Relaxed surfaces of La3Ge2Si2 (C2/m)

Miller indices refer to the conventional cell with roughly a = 11.2 Å, b = 4.2 Å, c = 8.4 Å, beta = 118.7°. A slab's termination, or an adsorbate's site, needn't be the most stable one. Unless it was free, the lattice is the bulk crystal's, which may come from another functional.

A (001) slab (4 Ge, 6 La and 4 Si atoms), relaxed in r2SCAN:
14
Lattice="4.2517 0 0 -2.1258 5.6162 0 0 0 28.3294" pbc="T T F"
La 2.126 2.387 7.921
Ge 0 4.736 8.189
Si 0 3.138 9.986
La 0 0.04 10.49
Si 2.126 2.551 11.017
Ge 2.126 0.833 12.719
La 0 3.392 13.158
La 0 0.757 15.171
Ge 2.126 3.316 15.611
Si 2.126 1.597 17.313
La 0 4.108 17.839
Si 0 1.01 18.344
Ge 2.126 5.028 20.14
La 2.126 1.761 20.408

A (11-2) slab (8 Ge, 12 La and 8 Si atoms), relaxed in r2SCAN:
28
Lattice="6.005 0 0 0.8847 9.7964 0 0 0 25.512" pbc="T T F"
Si 4.674 3.727 7.873
La 6.16 6.42 8.15
Ge 6.791 9.537 8.081
Ge 3.037 5.419 8.313
La 1.495 2.602 8.352
Si 4.376 1.502 8.646
La 3.696 8.605 8.651
Si 3.145 1.116 10.768
La 4.675 3.825 11.006
Ge 5.357 6.964 11.048
La 0.886 9.778 11.293
Ge 1.542 2.799 11.441
La 2.228 5.975 11.591
Si 3.791 8.705 11.736
Si 2.478 8.256 13.776
La 3.157 1.19 13.921
Ge 3.842 4.366 14.071
La 5.383 7.183 14.219
Ge 0.028 0.201 14.464
La 0.709 3.339 14.506
Si 2.24 6.048 14.744
Si 1.009 5.663 16.866
La 2.574 8.356 16.861
Ge 2.348 1.745 17.199
La 3.889 4.562 17.16
La 5.23 0.744 17.362
Ge 5.484 7.423 17.431
Si 0.71 3.437 17.639

A (40-1) slab (8 Ge, 12 La and 8 Si atoms), relaxed in r2SCAN:
28
Lattice="4.2517 0 0 2.1258 14.9292 0 0 0 24.7587" pbc="T T F"
Si 4.252 5.947 7.797
Ge 4.252 1.325 8.05
La 4.252 9.109 8.101
La 2.126 3.59 8.165
La 4.252 13.975 8.321
Si 2.126 6.934 8.492
Ge 2.126 11.556 8.677
Ge 2.126 8.297 10.536
Si 2.126 12.887 10.686
La 4.252 5.993 10.932
La 4.252 1.252 11.013
La 4.252 10.633 11.091
Ge 2.126 3.666 11.364
Si 4.252 13.857 11.393
Ge 2.126 0.27 13.395
Si 2.126 5.008 13.366
La 4.252 2.684 13.746
La 2.126 8.232 13.668
La 2.126 12.872 13.827
Si 4.252 5.978 14.073
Ge 4.252 10.568 14.222
Ge 4.252 7.309 16.082
Si 4.252 11.931 16.266
La 2.126 4.89 16.438
La 2.126 0.346 16.594
Ge 4.252 2.611 16.709
La 2.126 9.756 16.658
Si 2.126 12.918 16.961

A (20-1) slab (6 Ge, 9 La and 6 Si atoms), relaxed in r2SCAN with the first 7 atoms held:
21
Lattice="4.2517 0 0 2.1258 7.4886 0 0 0 30.9086" pbc="T T F"
La 2.126 1.101 13.327
Ge 2.126 6.559 14.58
La 4.252 4.158 14.986
Si 4.252 1.076 15.918
Si 2.126 2.227 16.244
La 4.252 6.633 17.176
Ge 2.126 4.232 17.581
La 2.126 7.341 8.075
Ge 4.252 5.4 9.036
La 2.126 3.011 9.509
Si 4.252 7.451 10.4
Si 4.252 1.107 10.75
La 2.126 5.537 11.674
Ge 4.251 3.141 12.047
La 4.251 2.266 18.862
La 2.126 5.457 20.306
Ge 2.126 0.313 20.354
Si 2.125 2.514 21.536
Si 4.251 3.698 21.754
Ge 4.251 6.05 22.575
La 4.252 0.754 22.867
